Relaxed point defects in SnCa3Te4 (R-3m)

Each is one defect in a periodic cell, named by the atoms that it adds and removes. Nearby atoms may have rearranged, and its site needn't be the most stable one. Unless it was free, the lattice is the bulk crystal's, which may come from another functional.

One Te vacancy (Ca21Sn7Te27, charge +2), relaxed in r2SCAN:
55
Lattice="-11.2852 -3.9093 0 -9.0282 7.8186 0 -2.257 -1.3031 -14.8194" pbc="T T T"
Sn -15.864 -1.333 -14.804
Sn -18 2.569 -14.808
Sn -9.032 2.676 -14.806
Sn -11.3 -1.301 -14.715
Te -13.576 -2.611 -12.954
Te -20.348 1.284 -12.954
Te -15.798 1.334 -12.955
Te -11.292 1.326 -12.953
Te -6.755 1.281 -12.954
Te -9.02 -2.615 -12.95
Ca -11.318 -3.905 -11.098
Ca -18.061 0 -11.097
Ca -13.533 0.018 -11.091
Ca -9.028 -0.022 -11.095
Ca -4.52 0.196 -10.978
Ca -15.973 3.814 -10.98
Ca -11.114 3.804 -10.976
Te -11.287 -1.3 -9.267
Te -6.735 -1.324 -9.323
Te -13.545 2.657 -9.325
Te -11.33 6.49 -9.327
Te -15.792 -1.23 -9.211
Te -18.13 2.577 -9.215
Te -8.969 2.556 -9.207
Ca -13.525 -2.607 -7.414
Ca -9.044 -2.593 -7.413
Ca -15.799 1.342 -7.382
Ca -11.295 1.295 -7.411
Ca -6.741 1.284 -7.376
Ca -13.546 5.218 -7.42
Ca -9.066 5.194 -7.379
Te -11.293 -3.915 -5.567
Te -13.539 0.018 -5.58
Te -9.027 -0.002 -5.551
Te -4.494 -0.002 -5.564
Te -15.817 3.932 -5.577
Te -11.308 3.902 -5.563
Te -6.765 3.904 -5.565
Ca -11.306 -1.306 -3.772
Ca -6.755 -1.31 -3.765
Ca -18.05 2.594 -3.753
Ca -13.569 2.617 -3.751
Ca -9.019 2.625 -3.772
Ca -4.494 2.628 -3.754
Ca -11.281 6.512 -3.733
Te -15.798 1.307 -1.865
Te -2.253 1.339 -1.888
Te -13.57 5.196 -1.893
Te -8.994 5.196 -1.89
Te -9.104 -2.617 -1.83
Te -6.713 1.243 -1.824
Te -11.258 1.384 -1.826
Sn -11.2 -3.849 -0.14
Sn -4.626 0.062 -0.12
Sn -11.285 3.798 -0.131

One Te vacancy (Ca21Sn7Te27, charge -2, atomic moments summing to 1 μB), relaxed in r2SCAN:
55
Lattice="-11.2852 -3.9093 0 -9.0282 7.8186 0 -2.257 -1.3031 -14.8194" pbc="T T T"
Sn -2.514 -1.308 -14.7
Sn -13.704 2.797 -14.733
Sn -13.656 5.233 -13.062
Te -13.603 -2.577 -12.978
Te -9.091 -2.608 -12.976
Te -20.386 1.334 -12.972
Te -15.83 1.318 -12.989
Te -11.339 1.325 -12.986
Te -6.819 1.374 -12.968
Ca -11.324 -3.888 -11.175
Ca -18.121 0.023 -11.169
Ca -13.581 0.027 -11.153
Ca -9.048 0.002 -11.211
Ca -4.583 0.079 -11.169
Ca -15.896 3.905 -11.159
Ca -11.287 3.911 -11.13
Te -15.835 -1.267 -9.279
Te -11.319 -1.277 -9.294
Te -6.806 -1.284 -9.306
Te -18.104 2.623 -9.269
Te -13.588 2.63 -9.297
Te -9.062 2.609 -9.277
Te -11.346 6.538 -9.305
Ca -13.586 5.232 -7.45
Ca -13.568 -2.586 -7.449
Ca -9.069 -2.576 -7.439
Ca -15.83 1.332 -7.432
Ca -11.327 1.323 -7.44
Ca -6.805 1.326 -7.439
Ca -9.076 5.228 -7.444
Te -11.318 -3.892 -5.613
Te -13.579 0.011 -5.609
Te -9.058 0.021 -5.614
Te -4.539 0.024 -5.61
Te -15.837 3.941 -5.604
Te -11.333 3.942 -5.616
Te -6.8 3.936 -5.611
Ca -11.314 -1.287 -3.716
Ca -6.758 -1.249 -3.696
Ca -18.089 2.634 -3.736
Ca -13.566 2.622 -3.729
Ca -9.07 2.636 -3.729
Ca -4.548 2.604 -3.706
Ca -11.321 6.548 -3.691
Te -8.984 -2.561 -1.949
Te -15.838 1.301 -1.921
Te -11.316 1.323 -1.904
Te -2.278 1.348 -1.927
Te -6.846 1.366 -1.928
Te -13.557 5.178 -1.907
Te -9.053 5.245 -1.937
Sn -13.627 -0.078 -0.08
Sn -8.993 0.029 -0.104
Sn -6.784 3.874 -0.057
Sn -15.836 4.048 -0.043

One Te vacancy (Ca21Sn7Te27, charge +1, atomic moments summing to 0.3 μB), relaxed in r2SCAN:
55
Lattice="-11.2852 -3.9093 0 -9.0282 7.8186 0 -2.257 -1.3031 -14.8194" pbc="T T T"
Sn -15.823 -1.307 -14.815
Sn -11.299 -1.303 -14.795
Sn -9.029 2.626 -14.815
Te -13.572 -2.609 -12.962
Te -9.021 -2.609 -12.955
Te -20.334 1.29 -12.957
Te -15.797 1.326 -12.967
Te -11.299 1.322 -12.958
Te -6.76 1.292 -12.96
Ca -11.309 -3.906 -11.113
Ca -18.06 -0.001 -11.109
Ca -13.541 0.008 -11.104
Ca -9.033 -0.011 -11.108
Ca -4.516 0.124 -11.048
Ca -11.178 3.845 -11.046
Ca -15.91 3.851 -11.048
Te -11.287 -1.302 -9.262
Te -6.744 -1.32 -9.312
Te -13.547 2.647 -9.313
Te -11.321 6.497 -9.314
Te -15.796 -1.266 -9.234
Te -18.095 2.591 -9.24
Te -9 2.583 -9.232
Ca -13.537 -2.61 -7.414
Ca -9.035 -2.601 -7.416
Ca -15.799 1.328 -7.397
Ca -11.297 1.301 -7.417
Ca -6.756 1.291 -7.396
Ca -13.543 5.217 -7.42
Ca -9.053 5.209 -7.395
Te -11.292 -3.903 -5.571
Te -13.542 0.009 -5.574
Te -9.028 -0.001 -5.563
Te -4.512 -0.004 -5.569
Te -15.804 3.928 -5.573
Te -11.293 3.903 -5.57
Te -6.77 3.907 -5.568
Ca -11.294 -1.285 -3.73
Ca -6.776 -1.307 -3.726
Ca -18.053 2.61 -3.739
Ca -13.549 2.614 -3.734
Ca -9.009 2.605 -3.733
Ca -4.509 2.613 -3.737
Ca -11.283 6.513 -3.737
Te -15.8 1.305 -1.876
Te -2.255 1.319 -1.884
Te -13.555 5.209 -1.884
Te -9.008 5.204 -1.887
Te -9.108 -2.631 -1.818
Te -6.697 1.254 -1.812
Te -11.26 1.396 -1.816
Sn -4.469 -0.042 -0.01
Sn -15.793 3.891 -0.001
Sn -11.296 3.978 -0.013
Sn -9.101 7.775 -0.038

One Te vacancy (Ca21Sn7Te27, charge -1, atomic moments summing to 1.5 μB), relaxed in r2SCAN:
55
Lattice="-11.2852 -3.9093 0 -9.0282 7.8186 0 -2.257 -1.3031 -14.8194" pbc="T T T"
Sn -13.619 5.24 -13.193
Te -13.624 -2.611 -12.983
Te -9.067 -2.606 -12.972
Te -20.391 1.338 -12.991
Te -11.333 1.32 -12.988
Te -15.82 1.375 -12.983
Te -6.809 1.36 -12.966
Ca -11.328 -3.882 -11.169
Ca -18.113 0.028 -11.169
Ca -13.58 0.023 -11.155
Ca -9.055 0.002 -11.189
Ca -4.593 0.099 -11.112
Ca -15.925 3.92 -11.099
Ca -11.269 3.901 -11.111
Te -15.836 -1.251 -9.272
Te -11.327 -1.275 -9.293
Te -6.81 -1.282 -9.296
Te -18.12 2.621 -9.263
Te -13.59 2.646 -9.312
Te -9.06 2.614 -9.276
Te -11.351 6.534 -9.309
Ca -13.573 -2.584 -7.445
Ca -9.087 -2.577 -7.435
Ca -15.837 1.342 -7.428
Ca -11.333 1.325 -7.441
Ca -6.809 1.333 -7.434
Ca -13.585 5.236 -7.443
Ca -9.085 5.23 -7.435
Te -11.331 -3.891 -5.596
Te -13.587 0.02 -5.609
Te -9.063 0.02 -5.603
Te -4.557 0.025 -5.599
Te -11.332 3.941 -5.606
Te -6.802 3.935 -5.605
Te -15.852 3.951 -5.599
Ca -18.089 2.62 -3.753
Ca -11.331 -1.269 -3.739
Ca -6.784 -1.257 -3.7
Ca -13.58 2.626 -3.738
Ca -9.055 2.629 -3.739
Ca -4.548 2.606 -3.707
Ca -11.347 6.558 -3.707
Te -9.078 -2.601 -1.893
Te -15.846 1.3 -1.912
Te -6.845 1.344 -1.908
Te -11.307 1.366 -1.876
Te -2.245 1.36 -1.91
Te -13.583 5.181 -1.917
Te -9.07 5.257 -1.918
Sn -11.396 3.995 -0.088
Sn -13.644 -0.077 -0.045
Sn -8.955 0.044 -0.038
Sn -0.126 0.001 -0.04
Sn -6.752 3.852 -0.033
Sn -15.796 4.014 -0.007

One Te vacancy (Ca21Sn7Te27, charge -3, atomic moments summing to 0.4 μB), loosely relaxed in r2SCAN:
55
Lattice="-11.2852 -3.9093 0 -9.0282 7.8186 0 -2.257 -1.3031 -14.8194" pbc="T T T"
Sn -2.565 -1.395 -14.692
Sn -13.647 2.923 -14.69
Te -13.601 -2.551 -12.963
Te -9.096 -2.608 -12.971
Te -20.386 1.329 -12.967
Te -15.856 1.318 -12.964
Te -11.312 1.325 -12.961
Te -6.822 1.366 -12.969
Sn -13.663 5.278 -12.998
Ca -11.329 -3.885 -11.184
Ca -18.118 0.023 -11.175
Ca -13.592 0.032 -11.167
Ca -9.039 0.004 -11.207
Ca -4.583 0.039 -11.18
Ca -15.867 3.931 -11.179
Ca -11.327 3.933 -11.16
Te -15.838 -1.274 -9.274
Te -11.321 -1.276 -9.292
Te -6.82 -1.273 -9.268
Te -18.101 2.63 -9.269
Te -13.589 2.625 -9.284
Te -9.072 2.621 -9.276
Te -11.331 6.542 -9.28
Ca -13.57 -2.584 -7.453
Ca -13.588 5.234 -7.454
Ca -9.067 -2.578 -7.441
Ca -15.836 1.326 -7.438
Ca -11.326 1.32 -7.442
Ca -6.814 1.331 -7.442
Ca -9.069 5.228 -7.448
Te -11.319 -3.905 -5.62
Te -13.584 0.006 -5.618
Te -9.057 0.019 -5.62
Te -4.54 0.029 -5.621
Te -15.83 3.935 -5.608
Te -11.332 3.939 -5.621
Te -6.806 3.939 -5.605
Ca -11.315 -1.332 -3.722
Ca -6.745 -1.24 -3.696
Ca -18.079 2.648 -3.728
Ca -13.553 2.611 -3.712
Ca -9.087 2.621 -3.716
Ca -4.548 2.605 -3.702
Ca -11.33 6.546 -3.685
Te -8.95 -2.547 -1.974
Te -11.315 1.21 -1.982
Te -9.042 5.248 -1.954
Te -15.838 1.304 -1.925
Te -2.301 1.328 -1.94
Te -6.846 1.376 -1.931
Te -13.565 5.193 -1.935
Sn -13.587 -0.06 -0.083
Sn -9.037 0.032 -0.129
Sn -6.786 3.866 -0.026
Sn -15.809 4.056 -0.048

One Ca vacancy (Ca20Sn7Te28, charge -2), relaxed in r2SCAN:
55
Lattice="-11.2852 -3.9093 0 -9.0282 7.8186 0 -2.257 -1.3031 -14.8194" pbc="T T T"
Sn -11.285 -1.306 -14.812
Te -13.539 -2.607 -12.936
Te -9.04 -2.605 -12.938
Te -20.356 1.28 -12.913
Te -15.806 1.349 -12.911
Te -11.29 1.292 -12.937
Te -6.73 1.272 -12.909
Te -13.544 5.21 -12.948
Ca -11.289 -3.925 -11.103
Ca -18.055 -0.006 -11.115
Ca -13.555 0.01 -11.102
Ca -9.017 -0.003 -11.098
Ca -4.507 -0.005 -11.086
Ca -15.808 3.914 -11.09
Ca -11.295 3.896 -11.089
Te -15.786 -1.295 -9.252
Te -11.292 -1.308 -9.268
Te -18.061 2.593 -9.254
Te -9.016 2.609 -9.259
Te -11.28 6.511 -9.252
Te -6.762 -1.314 -9.249
Te -13.551 2.613 -9.245
Ca -9.035 -2.614 -7.399
Ca -15.8 1.303 -7.408
Ca -11.277 1.308 -7.405
Ca -6.761 1.299 -7.402
Ca -13.539 -2.647 -7.349
Ca -13.499 5.234 -7.345
Ca -9.062 5.234 -7.348
Te -11.251 -3.886 -5.586
Te -13.546 -0.003 -5.568
Te -9.022 -0.001 -5.564
Te -4.549 0.022 -5.593
Te -15.784 3.902 -5.563
Te -11.278 3.865 -5.593
Te -6.77 3.917 -5.565
Ca -11.285 -1.348 -3.747
Ca -6.715 -1.286 -3.746
Ca -18.097 2.623 -3.742
Ca -13.493 2.64 -3.744
Ca -9.059 2.638 -3.745
Ca -4.495 2.559 -3.743
Te -9.009 -2.593 -1.888
Te -15.786 1.306 -1.916
Te -11.274 1.295 -1.886
Te -6.773 1.308 -1.886
Te -2.25 1.334 -1.835
Te -13.545 5.201 -1.842
Te -8.995 5.2 -1.834
Sn -13.572 -0.114 -0.07
Sn -15.683 3.932 -0.074
Sn -6.854 3.989 -0.07
Sn -4.486 0.012 -0.041
Sn -11.314 3.92 -0.043
Sn -9.027 7.791 -0.039

One Sn vacancy (Ca21Sn6Te28, charge -2), relaxed in r2SCAN:
55
Lattice="-11.2852 -3.9093 0 -9.0282 7.8186 0 -2.257 -1.3031 -14.8194" pbc="T T T"
Sn -15.74 -1.383 -14.808
Sn -18.148 2.586 -14.806
Sn -13.501 2.701 -14.802
Te -13.555 -2.558 -12.931
Te -9.06 -2.606 -12.934
Te -20.275 1.274 -12.932
Te -15.807 1.307 -12.949
Te -11.281 1.324 -12.938
Te -6.764 1.278 -12.938
Te -13.576 5.191 -12.933
Ca -11.32 -3.927 -11.164
Ca -4.496 -0.017 -11.157
Ca -11.289 3.935 -11.154
Ca -18.054 0 -11.127
Ca -13.555 0.004 -11.127
Ca -9.036 -0.003 -11.114
Ca -15.801 3.905 -11.134
Te -11.282 -1.312 -9.255
Te -6.774 -1.3 -9.254
Te -9.035 2.603 -9.25
Te -11.286 6.517 -9.257
Te -15.797 -1.312 -9.244
Te -18.063 2.608 -9.25
Te -13.539 2.615 -9.246
Ca -13.54 -2.605 -7.412
Ca -9.026 -2.612 -7.416
Ca -15.8 1.303 -7.417
Ca -11.287 1.302 -7.414
Ca -6.772 1.303 -7.41
Ca -13.547 5.218 -7.414
Ca -9.032 5.212 -7.417
Te -11.287 -3.91 -5.571
Te -13.537 0.003 -5.575
Te -9.034 -0.009 -5.582
Te -4.508 -0.002 -5.577
Te -15.8 3.906 -5.575
Te -11.291 3.919 -5.574
Te -6.776 3.92 -5.582
Ca -11.282 -1.33 -3.673
Ca -6.772 -1.3 -3.694
Ca -18.076 2.625 -3.67
Ca -13.537 2.609 -3.715
Ca -9.018 2.603 -3.702
Ca -4.518 2.607 -3.7
Ca -11.254 6.534 -3.663
Te -8.997 -2.584 -1.892
Te -15.809 1.328 -1.889
Te -11.292 1.28 -1.891
Te -6.767 1.299 -1.881
Te -2.297 1.333 -1.893
Te -13.513 5.21 -1.892
Te -9.017 5.167 -1.896
Sn -9.072 -0.094 -0.025
Sn -4.422 0.023 -0.02
Sn -6.835 3.991 -0.02

One interstitial Te atom (Ca21Sn7Te29, charge -2), loosely relaxed in r2SCAN:
57
Lattice="-11.2852 -3.9093 0 -9.0282 7.8186 0 -2.257 -1.3031 -14.8194" pbc="T T T"
Sn -2.307 -1.309 -14.683
Te -13.59 -2.148 -13.197
Te -19.89 1.029 -13.194
Te -13.977 5.033 -13.241
Te -9.13 -2.601 -12.969
Te -6.75 1.212 -12.987
Te -15.786 1.313 -12.963
Te -11.24 1.379 -12.973
Te -11.265 6.485 -11.83
Ca -17.964 -0.08 -11.134
Ca -9.033 -0.004 -11.144
Ca -13.522 0.096 -11.123
Ca -15.889 3.892 -11.14
Ca -11.15 -3.831 -10.958
Ca -4.644 0.065 -11.002
Ca -11.236 3.734 -10.934
Te -15.752 -1.285 -9.216
Te -6.805 -1.332 -9.238
Te -11.303 -1.249 -9.228
Te -18.038 2.549 -9.224
Te -13.584 2.633 -9.214
Te -8.951 2.574 -9.216
Te -11.274 6.507 -8.62
Ca -9.042 -2.612 -7.406
Ca -15.797 1.297 -7.38
Ca -11.277 1.324 -7.387
Ca -6.745 1.287 -7.373
Ca -13.539 -2.56 -7.291
Ca -13.599 5.204 -7.295
Ca -8.975 5.178 -7.297
Te -13.533 0.027 -5.565
Te -9.038 -0.015 -5.605
Te -15.849 3.893 -5.567
Te -6.744 3.908 -5.561
Te -11.229 -3.876 -5.524
Te -4.554 0.025 -5.515
Te -11.285 3.866 -5.532
Ca -13.543 2.612 -3.762
Ca -9.041 2.604 -3.754
Ca -11.27 -1.332 -3.7
Ca -6.793 -1.315 -3.738
Ca -18.098 2.645 -3.677
Ca -4.518 2.618 -3.721
Ca -11.236 6.536 -3.738
Te -6.812 1.302 -2.063
Te -11.303 1.264 -2
Te -15.826 1.366 -2.013
Te -13.488 5.218 -2.017
Te -9.002 -2.569 -1.857
Te -2.3 1.326 -1.912
Te -9.021 5.166 -1.899
Sn -4.614 -0.057 -0.119
Sn -13.502 0.083 -0.081
Sn -9.073 0.111 -0.077
Sn -15.767 3.843 -0.052
Sn -11.354 3.926 -0.074
Sn -6.653 3.871 -0.085

One interstitial Te atom (Ca21Sn7Te29, charge -1, atomic moments summing to 0.5 μB), loosely relaxed in r2SCAN:
57
Lattice="-11.2852 -3.9093 0 -9.0282 7.8186 0 -2.257 -1.3031 -14.8194" pbc="T T T"
Sn -11.281 6.506 -14.491
Te -13.571 -2.314 -13.155
Te -20.05 1.135 -13.172
Te -13.83 5.079 -13.181
Te -8.986 -2.571 -13.053
Te -11.279 1.232 -13.059
Te -6.85 1.321 -13.06
Te -15.797 1.298 -12.975
Ca -11.045 -3.745 -11.171
Ca -9.031 -0.006 -11.161
Ca -4.771 0.142 -11.198
Ca -11.272 3.575 -11.163
Te -11.282 6.482 -11.223
Ca -18.021 -0.018 -11.141
Ca -13.555 0.035 -11.132
Ca -15.829 3.887 -11.141
Te -15.786 -1.3 -9.255
Te -11.301 -1.266 -9.268
Te -6.786 -1.319 -9.275
Te -18.058 2.592 -9.266
Te -13.559 2.617 -9.251
Te -8.99 2.594 -9.264
Te -11.29 6.523 -8.355
Ca -9.052 -2.598 -7.426
Ca -15.805 1.301 -7.416
Ca -11.269 1.334 -7.408
Ca -6.752 1.28 -7.401
Ca -13.542 -2.452 -7.281
Ca -13.681 5.149 -7.284
Ca -8.897 5.137 -7.289
Te -9.035 0.003 -5.609
Te -11.215 -3.868 -5.524
Te -4.576 0.025 -5.501
Te -13.533 0.069 -5.545
Te -15.882 3.881 -5.55
Te -11.278 3.857 -5.514
Te -6.705 3.876 -5.54
Ca -11.249 6.547 -3.772
Ca -11.247 -1.317 -3.723
Ca -6.822 -1.314 -3.729
Ca -18.103 2.613 -3.684
Ca -13.544 2.632 -3.746
Ca -9.028 2.62 -3.736
Ca -4.47 2.583 -3.693
Te -15.811 1.332 -1.981
Te -11.289 1.275 -1.974
Te -6.791 1.305 -2.008
Te -13.508 5.237 -1.992
Te -9.031 -2.627 -1.853
Te -2.196 1.309 -1.881
Te -9.06 5.227 -1.879
Sn -4.517 -0.013 -0.155
Sn -13.484 0.046 -0.097
Sn -9.054 0.024 -0.134
Sn -15.776 3.842 -0.085
Sn -11.36 3.933 -0.101
Sn -6.742 3.915 -0.142

One interstitial Ca atom (Ca22Sn7Te28, charge +2), relaxed in r2SCAN:
57
Lattice="-11.2852 -3.9093 0 -9.0282 7.8186 0 -2.257 -1.3031 -14.8194" pbc="T T T"
Sn -11.243 -1.411 -14.738
Sn -2.381 -1.296 -14.738
Sn -15.742 -1.21 -14.741
Ca -15.783 3.924 -14.202
Te -13.562 -2.608 -12.952
Te -20.346 1.299 -12.975
Te -11.274 1.274 -12.983
Te -6.771 1.328 -12.981
Te -9.094 -2.581 -12.796
Te -15.795 1.234 -12.8
Te -13.491 5.25 -12.767
Ca -11.315 -3.907 -11.029
Ca -18.075 0.03 -11.025
Ca -13.54 -0.014 -11.028
Ca -9.01 -0.007 -11.02
Ca -4.512 0.014 -11.015
Ca -11.302 3.88 -11.02
Ca -15.802 3.906 -10.783
Te -9.028 2.601 -9.259
Te -15.809 -1.298 -9.241
Te -11.286 -1.294 -9.235
Te -6.771 -1.27 -9.188
Te -18.098 2.596 -9.196
Te -13.516 2.578 -9.191
Te -11.278 6.506 -9.235
Ca -13.546 -2.611 -7.422
Ca -9.047 -2.595 -7.384
Ca -15.805 1.284 -7.39
Ca -11.272 1.291 -7.393
Ca -6.772 1.327 -7.396
Ca -13.525 5.22 -7.379
Ca -9.048 5.205 -7.395
Te -11.289 -3.904 -5.557
Te -13.543 -0.025 -5.561
Te -4.517 0.03 -5.591
Te -15.818 3.896 -5.604
Te -11.263 3.895 -5.583
Te -6.777 3.913 -5.563
Te -9.038 0.015 -5.549
Ca -11.287 -1.306 -3.795
Ca -6.794 -1.299 -3.81
Ca -18.039 2.609 -3.801
Ca -13.535 2.572 -3.816
Ca -9.026 2.628 -3.787
Ca -4.527 2.597 -3.792
Ca -11.275 6.54 -3.796
Te -13.554 5.196 -2.265
Te -9.083 -2.642 -1.868
Te -15.822 1.295 -1.873
Te -11.222 1.272 -1.862
Te -6.767 1.335 -1.866
Te -2.264 1.373 -1.859
Te -9.002 5.202 -1.873
Sn -4.526 0.47 -0.163
Sn -16.194 3.692 -0.177
Sn -10.888 3.665 -0.174
Sn -6.773 3.917 -0.011

One interstitial Ca atom (Ca22Sn7Te28, charge +1, atomic moments summing to 0.5 μB), loosely relaxed in r2SCAN:
57
Lattice="-11.2852 -3.9093 0 -9.0282 7.8186 0 -2.257 -1.3031 -14.8194" pbc="T T T"
Sn -11.223 -1.44 -14.737
Sn -2.398 -1.332 -14.726
Sn -15.783 -1.235 -14.672
Ca -15.755 4.226 -14.298
Te -20.314 1.275 -13.005
Te -11.286 1.273 -12.985
Te -13.575 -2.613 -12.936
Te -15.796 1.343 -12.861
Te -9.143 -2.601 -12.751
Te -6.753 1.405 -12.741
Te -13.418 5.236 -12.712
Ca -13.563 0.003 -11.059
Ca -11.334 -3.937 -11.027
Ca -9.012 -0.005 -11.012
Ca -4.508 0.017 -10.993
Ca -18.052 0.065 -11.019
Ca -11.267 3.861 -11.012
Ca -15.798 3.91 -10.824
Te -15.79 -1.288 -9.216
Te -11.309 -1.296 -9.239
Te -6.768 -1.28 -9.177
Te -18.09 2.601 -9.188
Te -13.523 2.578 -9.189
Te -9.023 2.603 -9.229
Te -11.274 6.488 -9.205
Ca -13.545 -2.623 -7.406
Ca -9.052 -2.604 -7.399
Ca -15.807 1.273 -7.377
Ca -11.288 1.28 -7.393
Ca -6.761 1.326 -7.386
Ca -13.54 5.218 -7.364
Ca -9.028 5.192 -7.382
Te -11.273 -3.918 -5.573
Te -9.039 0.002 -5.6
Te -4.516 0.028 -5.579
Te -15.834 3.874 -5.614
Te -11.28 3.894 -5.615
Te -13.556 -0.06 -5.549
Te -6.768 3.898 -5.546
Ca -11.239 -1.307 -3.809
Ca -6.804 -1.331 -3.82
Ca -13.538 2.516 -3.835
Ca -18.048 2.595 -3.783
Ca -9.088 2.624 -3.814
Ca -11.257 6.523 -3.779
Ca -4.538 2.559 -3.697
Te -13.549 5.098 -2.323
Te -6.982 1.261 -2.016
Te -2.101 1.338 -1.95
Te -9.055 -2.663 -1.863
Te -15.835 1.308 -1.858
Te -8.99 5.176 -1.858
Te -11.273 1.267 -1.845
Sn -4.558 0.805 -0.311
Sn -10.945 3.66 -0.177
Sn -16.125 3.714 -0.148
Sn -6.694 3.8 -0.011

One interstitial Sn atom (Ca21Sn8Te28, charge +4), loosely relaxed in r2SCAN:
57
Lattice="-11.2852 -3.9093 0 -9.0282 7.8186 0 -2.257 -1.3031 -14.8194" pbc="T T T"
Sn -15.854 3.873 -14.087
Te -13.541 -2.6 -12.967
Te -11.219 1.242 -12.963
Te -20.423 1.284 -12.969
Te -6.766 1.379 -12.96
Te -13.58 5.173 -12.952
Te -9.005 -2.634 -12.854
Te -15.806 1.34 -12.84
Ca -11.33 -3.962 -11.011
Ca -13.477 -0.013 -11.021
Ca -8.944 0.018 -10.991
Ca -4.534 0.033 -11.044
Ca -18.135 0.06 -10.993
Ca -11.339 3.816 -11.002
Ca -15.81 3.903 -10.717
Te -15.806 -1.268 -9.304
Te -11.24 -1.323 -9.284
Te -11.329 6.475 -9.29
Te -6.737 -1.264 -9.188
Te -18.112 2.6 -9.174
Te -13.522 2.564 -9.181
Te -9.043 2.604 -9.238
Ca -13.549 -2.62 -7.451
Ca -9.017 -2.588 -7.376
Ca -15.811 1.294 -7.383
Ca -11.278 1.284 -7.382
Ca -6.752 1.329 -7.392
Ca -13.527 5.212 -7.364
Ca -9.082 5.204 -7.386
Te -11.286 -3.9 -5.576
Te -13.553 -0.025 -5.574
Te -9.024 0.023 -5.556
Te -6.782 3.917 -5.582
Te -4.497 -0.007 -5.539
Te -15.781 3.922 -5.53
Te -11.312 3.914 -5.513
Ca -11.285 -1.297 -3.849
Ca -6.816 -1.262 -3.784
Ca -13.546 2.53 -3.782
Ca -18.035 2.596 -3.828
Ca -9.019 2.645 -3.814
Ca -4.542 2.605 -3.822
Ca -11.217 6.565 -3.776
Te -13.524 5.218 -2.014
Te -9.087 -2.641 -1.884
Te -15.811 1.288 -1.865
Te -11.205 1.256 -1.869
Te -6.783 1.353 -1.877
Te -2.254 1.409 -1.86
Te -8.985 5.222 -1.867
Sn -4.543 0.537 -0.164
Sn -10.805 3.664 -0.152
Sn -16.28 3.628 -0.149
Sn -11.351 -3.849 -0.023
Sn -9.059 -0.067 -0.028
Sn -13.458 0.018 -0.008
Sn -6.766 3.901 -0.004

One interstitial Sn atom (Ca21Sn8Te28, charge +2), relaxed in r2SCAN:
57
Lattice="-11.2852 -3.9093 0 -9.0282 7.8186 0 -2.257 -1.3031 -14.8194" pbc="T T T"
Sn -11.282 -1.379 -14.727
Sn -2.352 -1.283 -14.742
Sn -15.738 -1.239 -14.734
Sn -15.88 3.858 -14.262
Te -20.364 1.309 -12.97
Te -11.276 1.304 -12.962
Te -6.793 1.293 -12.972
Te -13.568 -2.6 -12.946
Te -9.205 -2.533 -12.775
Te -15.774 1.117 -12.776
Te -13.4 5.259 -12.846
Ca -11.34 -3.914 -11.001
Ca -18.079 0.006 -11.023
Ca -13.515 -0.032 -10.997
Ca -9.019 0.001 -10.999
Ca -4.508 0.003 -11.031
Ca -11.307 3.875 -10.991
Ca -15.801 3.9 -10.929
Te -15.809 -1.311 -9.236
Te -11.282 -1.298 -9.204
Te -6.759 -1.293 -9.225
Te -18.076 2.6 -9.232
Te -13.542 2.592 -9.207
Te -9.026 2.603 -9.246
Te -11.289 6.502 -9.217
Ca -13.549 -2.612 -7.409
Ca -9.017 -2.599 -7.404
Ca -15.812 1.287 -7.399
Ca -11.287 1.303 -7.391
Ca -6.765 1.314 -7.402
Ca -13.537 5.219 -7.376
Ca -9.026 5.214 -7.399
Te -11.252 -3.886 -5.565
Te -13.547 -0.025 -5.555
Te -9.04 0.018 -5.557
Te -4.516 0.038 -5.588
Te -15.813 3.896 -5.597
Te -11.258 3.905 -5.595
Te -6.777 3.912 -5.557
Ca -11.279 -1.29 -3.779
Ca -6.795 -1.28 -3.823
Ca -18.03 2.613 -3.785
Ca -13.529 2.567 -3.822
Ca -9.034 2.627 -3.781
Ca -4.53 2.606 -3.779
Ca -11.229 6.559 -3.83
Te -13.511 5.228 -2.324
Te -9.018 -2.613 -1.862
Te -15.814 1.33 -1.851
Te -11.261 1.314 -1.855
Te -6.757 1.33 -1.851
Te -2.268 1.34 -1.869
Te -9.009 5.204 -1.862
Sn -4.513 0.411 -0.153
Sn -16.212 3.692 -0.109
Sn -10.916 3.717 -0.121
Sn -6.775 3.902 -0.013

One interstitial Sn atom (Ca21Sn8Te28, charge +3, atomic moments summing to 0.6 μB), relaxed in r2SCAN:
57
Lattice="-11.2852 -3.9093 0 -9.0282 7.8186 0 -2.257 -1.3031 -14.8194" pbc="T T T"
Sn -11.294 -1.373 -14.789
Sn -15.725 -1.256 -14.776
Sn -2.346 -1.266 -14.793
Sn -15.91 3.837 -14.19
Te -13.554 -2.599 -12.953
Te -20.398 1.298 -12.969
Te -11.252 1.278 -12.964
Te -6.777 1.332 -12.967
Te -13.505 5.208 -12.908
Te -9.104 -2.573 -12.797
Te -15.783 1.221 -12.787
Ca -11.331 -3.936 -11.004
Ca -18.107 0.033 -11.005
Ca -13.494 -0.022 -11.003
Ca -8.98 0.016 -10.994
Ca -4.521 0.01 -11.041
Ca -11.334 3.849 -10.999
Ca -15.804 3.903 -10.815
Te -15.809 -1.295 -9.264
Te -11.308 6.489 -9.253
Te -11.257 -1.308 -9.24
Te -6.746 -1.276 -9.202
Te -18.095 2.599 -9.195
Te -13.53 2.579 -9.187
Te -9.037 2.607 -9.24
Ca -13.549 -2.616 -7.433
Ca -9.011 -2.592 -7.389
Ca -15.812 1.289 -7.39
Ca -11.281 1.295 -7.384
Ca -6.761 1.323 -7.395
Ca -13.53 5.216 -7.369
Ca -9.055 5.21 -7.391
Te -11.263 -3.886 -5.579
Te -13.551 -0.028 -5.569
Te -9.033 0.021 -5.56
Te -4.507 0.016 -5.571
Te -15.793 3.908 -5.567
Te -11.282 3.911 -5.557
Te -6.779 3.914 -5.571
Ca -11.281 -1.29 -3.814
Ca -6.805 -1.27 -3.809
Ca -13.533 2.544 -3.806
Ca -18.03 2.606 -3.811
Ca -9.027 2.634 -3.795
Ca -4.537 2.603 -3.801
Ca -11.212 6.573 -3.813
Te -13.501 5.228 -2.213
Te -9.047 -2.627 -1.869
Te -15.811 1.312 -1.858
Te -11.23 1.283 -1.853
Te -6.769 1.34 -1.862
Te -2.258 1.38 -1.861
Te -8.995 5.214 -1.864
Sn -4.518 0.463 -0.153
Sn -16.261 3.651 -0.131
Sn -10.869 3.702 -0.131
Sn -6.77 3.894 -0.009
